Relaxed structures: P42/nmc Nb4O5(100) on Fm-3m NbC(100)

2 cells of Nb4O5(100) on 6 of NbC(100), with [010] along [011]; the film is strained by −1.1% and −4.8% in the plane and +3.0% along its normal. The learned potential PET-MAD placed the film on the substrate, for up to three pairs of terminations. DFT then relaxed up to 6 Å on each side of the interface, with the rest of the substrate held and the rest of the film rigid, and the same atoms of each slab alone.

The interface (36 C, 68 Nb and 40 O atoms), relaxed in r2SCAN+rVV10:
144
Lattice="6.3287 0 0 0 9.493 0 0 0 40.32" pbc="T T F"
C 0.004 0 7.385
C 3.168 0 7.385
C 0.004 3.164 7.385
C 3.168 3.164 7.385
C 0.004 6.329 7.385
C 3.168 6.329 7.385
Nb 1.586 1.585 7.602
Nb 4.75 1.585 7.602
Nb 1.586 4.749 7.602
Nb 4.75 4.749 7.602
Nb 1.586 7.913 7.602
Nb 4.75 7.913 7.602
Nb 0.002 0 9.722
Nb 3.166 0 9.722
C 1.584 1.581 9.667
C 4.748 1.581 9.667
Nb 0.002 3.164 9.722
Nb 3.166 3.164 9.722
C 1.584 4.746 9.667
C 4.748 4.746 9.667
Nb 0.002 6.328 9.722
Nb 3.166 6.328 9.722
C 1.584 7.91 9.667
C 4.748 7.91 9.667
C 0 0 11.919
C 3.164 0 11.919
Nb 1.582 1.582 11.919
Nb 4.747 1.582 11.919
C 0 3.164 11.919
C 3.164 3.164 11.919
Nb 1.582 4.747 11.919
Nb 4.747 4.747 11.919
C 0 6.329 11.919
C 3.164 6.329 11.919
Nb 1.582 7.911 11.919
Nb 4.747 7.911 11.919
C 1.584 1.591 14.146
C 4.744 1.591 14.146
Nb 3.164 3.173 14.134
C 1.584 7.912 14.127
C 4.744 7.912 14.127
Nb 0 0.018 14.172
Nb 3.164 0.017 14.162
Nb 0 3.17 14.176
C 1.584 4.737 14.153
C 4.744 4.737 14.153
Nb 0 6.313 14.183
Nb 3.165 6.309 14.157
C 0 0.016 16.342
C 3.164 0.005 16.333
C 3.164 6.32 16.329
Nb 1.575 7.906 16.327
Nb 4.754 7.907 16.327
Nb 1.598 1.602 16.406
Nb 4.731 1.602 16.405
C 0 3.16 16.449
Nb 1.579 4.73 16.436
Nb 4.75 4.73 16.436
C 0 6.321 16.353
C 3.164 3.171 16.459
Nb 3.165 6.419 18.432
Nb 0 9.416 18.425
Nb 0.001 6.436 18.492
Nb 3.165 9.419 18.462
C 1.585 1.54 18.635
C 4.743 1.54 18.635
Nb -0.001 3.111 18.645
C 1.56 4.767 18.677
C 4.769 4.767 18.677
C 1.594 7.915 18.741
C 4.735 7.915 18.739
Nb 3.164 3.16 18.789
Nb 1.616 1.038 20.696
Nb 4.713 1.038 20.696
O 0 2.427 20.74
Nb 1.786 5.429 20.716
Nb 4.544 5.425 20.715
O 6.328 6.439 20.759
Nb 3.164 7.97 21.912
Nb 3.164 3.176 22.04
O 1.355 8.919 22.006
O 4.973 8.919 22.005
O 1.353 4.173 22.216
O 4.975 4.173 22.217
O 1.839 6.557 22.649
O 4.489 6.557 22.647
O 1.822 1.792 22.702
O 4.506 1.792 22.701
Nb 6.328 7.508 22.707
Nb 0 2.772 22.833
O 3.164 8.649 23.913
Nb 1.322 0.361 24.076
Nb 5.006 0.362 24.076
O 3.163 3.951 24.074
Nb 1.328 5.156 24.107
Nb 5 5.156 24.106
Nb 6.327 2.715 25.51
Nb 6.327 7.48 25.465
O 1.825 1.733 25.56
O 4.5 1.732 25.56
O 1.828 6.503 25.569
O 4.498 6.502 25.569
O 1.335 4.166 26.043
O 4.995 4.167 26.041
O 1.335 8.912 26.043
O 4.995 8.914 26.041
Nb 3.165 3.182 26.143
Nb 3.165 7.928 26.143
Nb 1.832 0.799 27.51
Nb 4.485 0.787 27.511
O 6.323 1.889 27.51
Nb 1.832 5.545 27.51
Nb 4.485 5.534 27.511
O 6.323 6.635 27.51
Nb 3.16 3.159 28.814
Nb 3.16 7.906 28.814
O 1.344 4.17 28.984
O 4.978 4.17 28.986
O 1.344 8.916 28.984
O 4.978 8.916 28.986
O 1.808 1.743 29.459
O 4.508 1.743 29.461
O 1.808 6.49 29.459
O 4.508 6.489 29.461
Nb 6.324 2.745 29.582
Nb 6.324 7.492 29.582
O 3.161 3.968 30.863
O 3.161 8.714 30.863
Nb 1.302 0.403 30.959
Nb 5.022 0.404 30.96
Nb 1.302 5.149 30.959
Nb 5.022 5.15 30.96
Nb 0 2.745 32.221
Nb 0 7.492 32.221
O 1.835 1.74 32.374
O 4.498 1.741 32.382
O 1.835 6.487 32.374
O 4.498 6.488 32.382
Nb 3.164 3.202 32.597
Nb 3.164 7.948 32.597
O 1.455 4.091 32.901
O 4.872 4.096 32.901
O 1.455 8.838 32.901
O 4.872 8.842 32.901

The strained slab of P42/nmc Nb4O5(100) alone (32 Nb and 40 O atoms), relaxed in r2SCAN+rVV10:
72
Lattice="6.3287 0 0 0 9.493 0 0 0 26.88" pbc="T T F"
O 6.328 0.883 6.743
O 6.328 5.63 6.743
Nb 1.531 0.985 7.926
Nb 4.796 0.985 7.926
Nb 1.531 5.732 7.926
Nb 4.796 5.732 7.926
Nb 3.163 3.206 9.054
Nb 3.163 7.952 9.054
O 1.356 4.236 9.269
O 4.97 4.236 9.267
O 1.356 8.983 9.269
O 4.97 8.982 9.268
O 1.86 1.817 9.808
O 4.466 1.817 9.807
Nb 6.327 2.747 9.831
O 1.86 6.563 9.808
O 4.466 6.563 9.807
Nb 6.327 7.494 9.831
O 3.163 3.993 11.141
O 3.163 8.739 11.141
Nb 1.329 0.393 11.223
Nb 4.997 0.394 11.221
Nb 1.329 5.14 11.223
Nb 4.997 5.141 11.221
Nb 6.326 2.743 12.566
Nb 6.326 7.49 12.566
O 1.827 1.78 12.664
O 4.496 1.779 12.663
O 1.827 6.527 12.664
O 4.496 6.525 12.663
O 1.333 4.192 13.147
O 4.994 4.193 13.145
O 1.333 8.938 13.147
O 4.994 8.94 13.145
Nb 3.164 3.208 13.247
Nb 3.164 7.955 13.247
Nb 1.831 0.825 14.614
Nb 4.484 0.813 14.615
O 6.322 1.915 14.614
Nb 1.831 5.571 14.614
Nb 4.484 5.56 14.615
O 6.322 6.661 14.614
Nb 3.159 3.185 15.918
Nb 3.159 7.932 15.918
O 1.343 4.196 16.088
O 4.976 4.196 16.09
O 1.343 8.943 16.088
O 4.976 8.942 16.09
O 1.808 1.769 16.563
O 4.507 1.769 16.565
O 1.808 6.516 16.563
O 4.507 6.515 16.565
Nb 6.323 2.771 16.686
Nb 6.323 7.518 16.686
O 3.16 3.994 17.967
O 3.16 8.741 17.967
Nb 1.301 0.429 18.063
Nb 5.021 0.43 18.064
Nb 1.301 5.175 18.063
Nb 5.021 5.176 18.064
Nb 6.327 2.771 19.325
Nb 6.327 7.518 19.325
O 1.834 1.766 19.478
O 4.497 1.767 19.486
O 1.834 6.513 19.478
O 4.497 6.514 19.486
Nb 3.163 3.228 19.701
Nb 3.163 7.974 19.701
O 1.454 4.117 20.005
O 4.871 4.122 20.006
O 1.454 8.864 20.005
O 4.871 8.868 20.006

The interface (36 C, 68 Nb and 40 O atoms), relaxed in r2SCAN+rVV10:
144
Lattice="6.3287 0 0 0 9.493 0 0 0 40.32" pbc="T T F"
C 0.004 0 6.949
C 3.168 0 6.949
C 0.004 3.164 6.949
C 3.168 3.164 6.949
C 0.004 6.329 6.949
C 3.168 6.329 6.949
Nb 1.586 1.585 7.166
Nb 4.75 1.585 7.166
Nb 1.586 4.749 7.166
Nb 4.75 4.749 7.166
Nb 1.586 7.913 7.166
Nb 4.75 7.913 7.166
C 1.584 1.581 9.231
C 4.748 1.581 9.231
C 1.584 4.746 9.231
C 4.748 4.746 9.231
C 1.584 7.91 9.231
C 4.748 7.91 9.231
Nb 0.002 0 9.286
Nb 3.166 0 9.286
Nb 0.002 3.164 9.286
Nb 3.166 3.164 9.286
Nb 0.002 6.328 9.286
Nb 3.166 6.328 9.286
C 0 0 11.483
C 3.164 0 11.483
Nb 1.582 1.582 11.483
Nb 4.747 1.582 11.483
C 0 3.164 11.483
C 3.164 3.164 11.483
Nb 1.582 4.747 11.483
Nb 4.747 4.747 11.483
C 0 6.329 11.483
C 3.164 6.329 11.483
Nb 1.582 7.911 11.483
Nb 4.747 7.911 11.483
C 1.582 1.576 13.714
C 4.747 1.579 13.724
Nb 3.171 3.155 13.735
Nb 6.323 3.155 13.735
C 1.582 4.746 13.673
C 4.747 4.748 13.684
Nb 3.171 6.338 13.74
Nb 6.322 6.338 13.74
C 1.583 7.914 13.704
C 4.747 7.914 13.716
Nb 0.001 0 13.777
Nb 3.164 0 13.777
Nb 1.581 1.573 15.945
C 0.004 3.161 15.916
C 3.16 3.16 15.916
Nb 4.747 4.722 15.909
Nb 1.582 4.755 15.882
C 3.165 6.328 15.931
C 6.328 6.328 15.931
Nb 1.582 7.924 15.936
C 0 0.004 16.005
C 3.164 0.005 16.005
Nb 4.747 1.582 16.016
Nb 4.747 7.915 15.999
Nb 0.081 3.219 18.057
Nb 3.084 3.219 18.057
C 4.747 4.728 18.146
C 1.582 4.781 18.094
Nb 0.017 6.258 18.051
Nb 3.147 6.258 18.05
Nb 0.074 0.003 18.155
Nb 3.09 0.003 18.155
C 1.582 7.876 18.187
C 4.747 7.886 18.238
C 1.582 1.574 18.37
C 4.747 1.652 18.373
O 0.176 3.738 20.245
O 2.989 3.739 20.245
Nb 4.746 2.744 20.318
Nb 4.747 7.696 20.283
O 0.138 8.757 20.338
O 3.027 8.758 20.338
O 3.362 6.232 20.537
O 6.133 6.233 20.534
Nb 1.583 7.299 20.789
Nb 1.583 2.365 20.931
O 3.446 1.501 21.087
O 6.048 1.502 21.087
Nb 0.259 4.868 22.073
Nb 2.906 4.868 22.075
O 4.747 3.733 22.215
Nb 0.261 0.065 22.301
Nb 2.904 0.065 22.301
O 4.747 8.359 22.268
Nb 1.582 2.483 23.631
O 3.407 6.189 23.634
O 6.086 6.187 23.634
Nb 1.582 7.136 23.55
O 3.398 1.46 23.739
O 6.096 1.458 23.74
O 0.239 3.906 24.128
O 2.925 3.907 24.131
O 0.256 8.57 24.212
O 2.909 8.572 24.215
Nb 4.747 2.911 24.263
Nb 4.747 7.593 24.292
Nb 3.419 0.497 25.638
Nb 6.073 0.485 25.64
O 1.582 1.587 25.639
Nb 3.419 5.243 25.638
Nb 6.073 5.232 25.64
O 1.582 6.334 25.639
Nb 4.75 2.88 27.002
Nb 4.75 7.627 27.002
O 0.253 3.864 27.106
O 2.924 3.863 27.106
O 0.253 8.61 27.106
O 2.924 8.61 27.106
O 3.415 1.439 27.578
O 6.081 1.438 27.578
O 3.415 6.185 27.578
O 6.081 6.184 27.578
Nb 1.585 2.415 27.679
Nb 1.585 7.162 27.679
Nb 0.252 0.062 29.024
Nb 2.92 0.062 29.025
Nb 0.252 4.808 29.024
Nb 2.92 4.809 29.025
O 4.749 3.629 29.148
O 4.749 8.376 29.148
Nb 1.586 2.391 30.342
Nb 1.586 7.137 30.342
O 3.46 1.498 30.429
O 6.041 1.497 30.428
O 3.46 6.245 30.429
O 6.041 6.244 30.428
O 0.263 3.88 30.986
O 2.909 3.878 30.988
O 0.263 8.627 30.986
O 2.909 8.625 30.988
Nb 4.75 2.949 31.174
Nb 4.75 7.696 31.174
Nb 3.224 0.616 32.298
Nb 6.292 0.62 32.299
Nb 3.224 5.363 32.298
Nb 6.292 5.366 32.299
O 1.592 0.531 33.372
O 1.592 5.278 33.372

The strained slab of P42/nmc Nb4O5(100) alone (32 Nb and 40 O atoms), relaxed in r2SCAN+rVV10:
72
Lattice="6.3287 0 0 0 9.493 0 0 0 26.88" pbc="T T F"
O 0.114 3.807 6.807
O 3.049 3.807 6.807
O 0.114 8.554 6.807
O 3.049 8.553 6.807
Nb 4.746 2.937 7.185
Nb 4.746 7.683 7.185
O 3.437 1.478 7.459
O 6.055 1.478 7.459
Nb 1.582 2.447 7.511
O 3.437 6.225 7.459
O 6.055 6.224 7.459
Nb 1.582 7.194 7.511
Nb 0.29 0.089 8.808
Nb 2.874 0.089 8.808
Nb 0.29 4.836 8.808
Nb 2.874 4.836 8.808
O 4.746 3.619 8.913
O 4.746 8.365 8.913
Nb 1.582 2.437 10.183
Nb 1.582 7.184 10.183
O 3.394 1.434 10.312
O 6.099 1.432 10.313
O 3.394 6.181 10.312
O 6.099 6.179 10.313
O 0.237 3.854 10.791
O 2.927 3.856 10.793
O 0.237 8.601 10.791
O 2.927 8.602 10.793
Nb 4.747 2.835 10.962
Nb 4.747 7.581 10.962
Nb 3.419 0.484 12.269
Nb 6.072 0.473 12.271
O 1.581 1.575 12.269
Nb 3.419 5.231 12.269
Nb 6.072 5.22 12.271
O 1.581 6.321 12.269
Nb 4.75 2.868 13.632
Nb 4.75 7.614 13.632
O 0.252 3.851 13.737
O 2.923 3.851 13.737
O 0.252 8.598 13.737
O 2.923 8.597 13.737
O 3.414 1.426 14.209
O 6.081 1.425 14.208
O 3.414 6.173 14.209
O 6.081 6.172 14.208
Nb 1.584 2.403 14.31
Nb 1.584 7.149 14.31
Nb 0.252 0.049 15.655
Nb 2.919 0.05 15.656
Nb 0.252 4.796 15.655
Nb 2.919 4.796 15.656
O 4.748 3.617 15.779
O 4.748 8.363 15.779
Nb 1.586 2.378 16.973
Nb 1.586 7.125 16.973
O 3.459 1.486 17.06
O 6.041 1.485 17.059
O 3.459 6.232 17.06
O 6.041 6.231 17.059
O 0.262 3.867 17.617
O 2.908 3.866 17.619
O 0.262 8.614 17.617
O 2.908 8.613 17.619
Nb 4.75 2.937 17.805
Nb 4.75 7.683 17.805
Nb 3.224 0.604 18.929
Nb 6.292 0.607 18.93
Nb 3.224 5.351 18.929
Nb 6.292 5.354 18.93
O 1.591 0.519 20.003
O 1.591 5.265 20.003
